Crystal record: K2Al2O2TeS (Pmm2)

This crystal was built from KGaOSe (Pmm2; itself a randomly generated crystal) by replacing Se by Te, then making a 1 + 1 superlattice of Te and S (001) planes (on the ordered crystal's own axes), then replacing Ga by Al.

We optimised the atoms and lattice with plane-wave r2SCAN in VASP, keeping the symmetry. For comparison we relaxed it with PBEsol (VASP) and the machine-learned potential SevenNet-0.

Computing times, on virtual CPUs of a shared Intel Xeon server
Method | k-points | One run
r2SCAN (VASP) | 11×9×3 | 3.7 min on 2 CPUs
PBEsol (VASP) | 11×9×3 | 2.8 min on 1 CPU
r2SCAN+rVV10 (VASP) | 11×9×3 | 7.9 min on 2 CPUs
SevenNet-0 | n/a | under 1 s on 1 CPU
One run is the wall time to compute the 8-atom cell from scratch, at fixed geometry with those k-points, plus any analysis of its bands, orbitals and charges, which differs between methods.

A machine-learned potential finds that this structure, once disturbed, distorts and gains at least 48 meV per atom. The formation energy's elemental references include the S8 molecule. The density of states is a broadened average over interpolated bands, and can be 20% or more from the value at the Fermi level itself.

data_K2Al2O2TeS
_symmetry_space_group_name_H-M 'Pmm2'
_symmetry_Int_Tables_number 25
_cell_length_a 3.271
_cell_length_b 4
_cell_length_c 13.602
_cell_angle_alpha 90
_cell_angle_beta 90
_cell_angle_gamma 90
loop_
_atom_site_label
_atom_site_fract_x
_atom_site_fract_y
_atom_site_fract_z
O1 0.5 0 0.4009
O2 0.5 0 0.9333
K1 0.5 0.5 0.2654
K2 0.5 0.5 0.8108
Al1 0 0 0.46
Al2 0 0 0.9948
S1 0 0.5 0.0785
Te1 0 0.5 0.5863

At 0 K, SevenNet-0 finds it unstable, with imaginary vibration in a supercell of 64 atoms (down to 26i cm⁻¹).

Formation energy (eV/atom): r2SCAN gives −1.641, PBEsol gives −1.487, SevenNet-0 gives −1.520
Volume per atom (Å³): r2SCAN gives 22.25, PBEsol gives 22.05, SevenNet-0 gives 22.82
Bulk modulus (GPa): SevenNet-0 gives 38
Density of states at E_F (states/eV per atom): r2SCAN gives 0.16, PBEsol gives 0.17

It has no band gap in r2SCAN.